Relaxed structures: I4/mcm Hf2Si(101) on F-43m ZnS(110)

3 cells of Hf2Si(101) on 4 of ZnS(110), with [010] along [1-1-2]; the film is strained by +4.5% and −4.4% in the plane and +0.2% along its normal. The learned potential PET-MAD placed the film on the substrate, for up to three pairs of terminations. DFT then relaxed up to 6 Å on each side of the interface, with the rest of the substrate held and the rest of the film rigid, and the same atoms of each slab alone.

The interface (36 Hf, 40 S, 18 Si and 40 Zn atoms), relaxed in r2SCAN+rVV10:
134
Lattice="3.7975 5.3705 0 -11.3925 5.3705 0 0 0 43.2" pbc="T T F"
S -7.597 4.121 6.799
S -3.799 4.121 6.799
S -0.002 4.121 6.799
S -7.597 9.491 6.799
Zn -5.699 3.067 7.365
Zn -1.902 3.068 7.365
Zn 1.896 3.068 7.365
Zn -5.699 8.438 7.365
Zn -7.593 5.366 8.74
Zn -3.796 5.366 8.74
Zn 0.002 5.366 8.74
Zn -7.593 10.737 8.74
S -1.898 1.343 8.841
S -9.493 6.714 8.841
S -5.695 6.714 8.841
S -1.898 6.714 8.841
Zn -5.695 2.696 10.747
Zn -1.898 2.696 10.747
Zn 1.9 2.696 10.747
S -7.594 4.047 10.698
S -3.796 4.047 10.698
S 0.001 4.047 10.698
Zn -5.695 8.066 10.747
S -7.594 9.418 10.698
Zn 0 0 12.618
S -1.899 1.343 12.618
Zn -7.595 5.37 12.618
Zn -3.797 5.37 12.618
Zn 0 5.371 12.618
S -9.494 6.713 12.618
S -5.696 6.713 12.618
S -1.899 6.713 12.618
Zn -5.696 2.685 14.517
Zn -1.899 2.685 14.517
Zn 1.899 2.685 14.517
S -7.595 4.028 14.517
S -3.797 4.028 14.517
S 0 4.028 14.517
Zn -5.696 8.056 14.517
S -7.595 9.398 14.517
Zn 0 0 16.416
S -1.899 1.343 16.416
Zn -7.595 5.37 16.416
Zn -3.797 5.37 16.416
Zn 0 5.371 16.416
S -9.494 6.713 16.416
S -5.696 6.713 16.416
S -1.899 6.713 16.416
Zn -5.696 2.685 18.314
Zn -1.899 2.685 18.314
Zn 1.899 2.685 18.314
S -7.595 4.028 18.314
S -3.797 4.028 18.314
S 0 4.028 18.314
Zn -5.696 8.056 18.314
S -7.595 9.398 18.314
S -1.879 1.34 20.194
Zn -11.39 5.371 20.186
Zn -0.027 5.445 20.159
S -9.479 6.657 20.163
S -5.67 6.664 20.187
S -1.938 6.737 20.227
Zn -7.561 5.303 20.311
Zn -3.784 5.317 20.264
Zn 1.819 2.727 21.931
S -0.011 4.115 22.049
S -7.559 9.243 21.968
Zn -5.76 2.738 22.125
Zn -1.847 2.703 22.064
Zn -5.546 8.016 22.05
S -3.787 3.946 22.166
S -7.596 4.124 22.328
S -1.765 1.255 23.908
S -9.814 6.822 23.874
S -2.033 6.601 23.974
S -5.372 6.762 23.999
Zn -7.491 10.24 23.977
Zn 0.079 5.258 24.071
Zn -3.84 5.074 24.297
Zn -8.328 5.396 24.936
Hf -3.71 8.178 25.508
Hf -2.444 2.821 25.692
Hf -8.808 8.258 25.675
Si -6.31 9.241 26.031
Si -4.989 3.808 26.061
Si 0.029 3.905 26.074
Hf 0.022 1.117 26.237
Hf -6.223 6.447 26.4
Hf -1.259 6.396 26.434
Hf -8.762 5.716 27.722
Hf 1.383 5.717 27.742
Hf -3.696 5.695 27.765
Si -4.976 8.241 27.986
Si -3.748 2.844 28.059
Si 1.309 2.836 28.057
Hf -6.283 3.704 28.432
Hf -7.546 9.07 28.449
Hf -1.238 3.713 28.459
Hf -6.306 6.389 29.645
Hf 0.028 0.998 29.677
Hf -1.235 6.383 29.685
Si -2.512 1.852 30.094
Si -8.85 7.222 30.078
Si -3.775 7.236 30.086
Hf -8.893 4.363 30.415
Hf -3.826 4.357 30.438
Hf 1.242 4.352 30.43
Hf -6.269 3.69 31.751
Hf -1.205 3.69 31.751
Hf -7.535 9.06 31.751
Si -1.267 0.818 32.106
Si -7.596 6.188 32.106
Si -2.533 6.188 32.106
Hf -10.132 7.047 32.519
Hf -5.068 7.047 32.519
Hf -0.005 7.047 32.519
Hf -8.885 4.336 33.748
Hf -3.821 4.336 33.748
Hf 1.242 4.336 33.748
Si -6.364 5.206 34.112
Si -1.3 5.206 34.112
Si -7.629 10.576 34.112
Hf -1.362 2.327 34.524
Hf -7.691 7.697 34.524
Hf -2.627 7.697 34.524
Hf 1.193 1.688 35.733
Hf -5.136 7.058 35.733
Hf -0.072 7.058 35.733
Si -5.119 4.211 36.242
Si -0.055 4.211 36.242
Si -6.385 9.582 36.242
Hf -7.675 5.067 36.42
Hf -2.612 5.067 36.42
Hf 2.451 5.067 36.42

The strained slab of I4/mcm Hf2Si(101) alone (36 Hf and 18 Si atoms), relaxed in r2SCAN+rVV10:
54
Lattice="3.7975 5.3705 0 -11.3925 5.3705 0 0 0 24" pbc="T T F"
Hf -2.437 2.893 6.675
Hf -8.766 8.263 6.675
Hf -3.703 8.26 6.675
Si -4.99 3.804 6.869
Si 0.074 3.804 6.869
Si -6.255 9.174 6.869
Hf 0.067 0.962 7.365
Hf -6.262 6.332 7.365
Hf -1.198 6.332 7.365
Hf -8.758 5.69 8.57
Hf -3.694 5.689 8.57
Hf 1.369 5.69 8.57
Si -3.776 2.804 8.976
Si 1.287 2.804 8.976
Si -5.042 8.175 8.976
Hf -6.313 3.665 9.332
Hf -1.25 3.665 9.332
Hf -7.579 9.036 9.332
Hf 0.016 0.961 10.589
Hf -6.313 6.331 10.589
Hf -1.25 6.332 10.589
Si -2.527 1.81 10.984
Si -8.857 7.181 10.984
Si -3.793 7.181 10.984
Hf -8.901 4.304 11.335
Hf -3.837 4.304 11.335
Hf 1.226 4.304 11.335
Hf -6.283 3.65 12.654
Hf -1.22 3.65 12.654
Hf -7.549 9.021 12.654
Si -1.281 0.778 13.009
Si -7.61 6.148 13.009
Si -2.547 6.148 13.009
Hf -10.146 7.007 13.422
Hf -5.083 7.007 13.422
Hf -0.019 7.007 13.422
Hf -8.899 4.296 14.651
Hf -3.836 4.296 14.651
Hf 1.228 4.296 14.651
Si -6.378 5.166 15.015
Si -1.314 5.166 15.015
Si -7.644 10.537 15.015
Hf -1.376 2.287 15.427
Hf -7.705 7.657 15.427
Hf -2.642 7.657 15.427
Hf -10.213 7.019 16.636
Hf -5.15 7.019 16.636
Hf -0.087 7.019 16.636
Si -5.133 4.171 17.145
Si -0.07 4.172 17.145
Si -6.399 9.542 17.145
Hf -7.689 5.027 17.323
Hf -2.626 5.027 17.323
Hf 2.437 5.028 17.323
